Relaxed structures: Fm-3m HfO2(111) on C2/m ZnV2O6(201)

3 cells of HfO2(111) on 1 of ZnV2O6(201), with [10-1] along [010]; the film is strained by +0.7% and −1.9% in the plane and +0.9% along its normal. The learned potential PET-MAD placed the film on the substrate, for up to three pairs of terminations. DFT then relaxed up to 6 Å on each side of the interface, with the rest of the substrate held and the rest of the film rigid, and the same atoms of each slab alone.

The strained slab of Fm-3m HfO2(111) alone (21 Hf and 42 O atoms), relaxed in r2SCAN+rVV10:
63
Lattice="3.4955 0 0 -1.7477 9.3169 0 0 0 33.6" pbc="T T F"
O -0.004 1.489 7.213
O 1.744 4.595 7.213
O -0.003 7.7 7.213
Hf 1.744 2.471 8.019
Hf -0.004 5.577 8.019
Hf 1.744 8.682 8.019
O 1.744 0.441 8.762
O -0.004 3.547 8.762
O 1.744 6.652 8.762
O 1.744 2.469 10.166
O -0.004 5.574 10.166
O 1.744 8.68 10.166
Hf 1.744 0.405 10.915
Hf -0.004 3.51 10.915
Hf 1.744 6.616 10.915
O -0.004 1.441 11.659
O 1.744 4.546 11.659
O -0.004 7.652 11.659
O 1.744 0.368 13.126
O -0.004 3.473 13.126
O 1.744 6.579 13.126
Hf -0.004 1.411 13.866
Hf 1.744 4.517 13.866
Hf -0.004 7.622 13.866
O 1.744 2.454 14.606
O -0.004 5.559 14.606
O 1.744 8.665 14.606
O -0.004 1.403 16.061
O 1.744 4.508 16.061
O -0.004 7.614 16.061
Hf 1.744 2.446 16.801
Hf -0.004 5.552 16.801
Hf 1.744 8.658 16.801
O 1.744 0.383 17.541
O -0.004 3.489 17.541
O 1.744 6.595 17.541
O 1.744 2.438 18.995
O -0.004 5.544 18.995
O 1.744 8.649 18.995
Hf 1.744 0.376 19.736
Hf -0.004 3.482 19.736
Hf 1.744 6.587 19.736
O -0.004 1.419 20.476
O 1.744 4.524 20.476
O -0.004 7.63 20.476
O 1.744 0.346 21.941
O -0.003 3.452 21.941
O 1.744 6.558 21.941
Hf -0.002 1.379 22.681
Hf 1.745 4.485 22.681
Hf -0.002 7.59 22.681
O 1.745 2.422 23.433
O -0.003 5.528 23.433
O 1.745 8.634 23.433
O -0.003 1.345 24.835
O 1.744 4.45 24.835
O -0.003 7.556 24.835
Hf 1.743 2.424 25.578
Hf -0.005 5.53 25.578
Hf 1.743 8.636 25.578
O 1.746 0.295 26.391
O -0.002 3.401 26.391
O 1.746 6.507 26.391
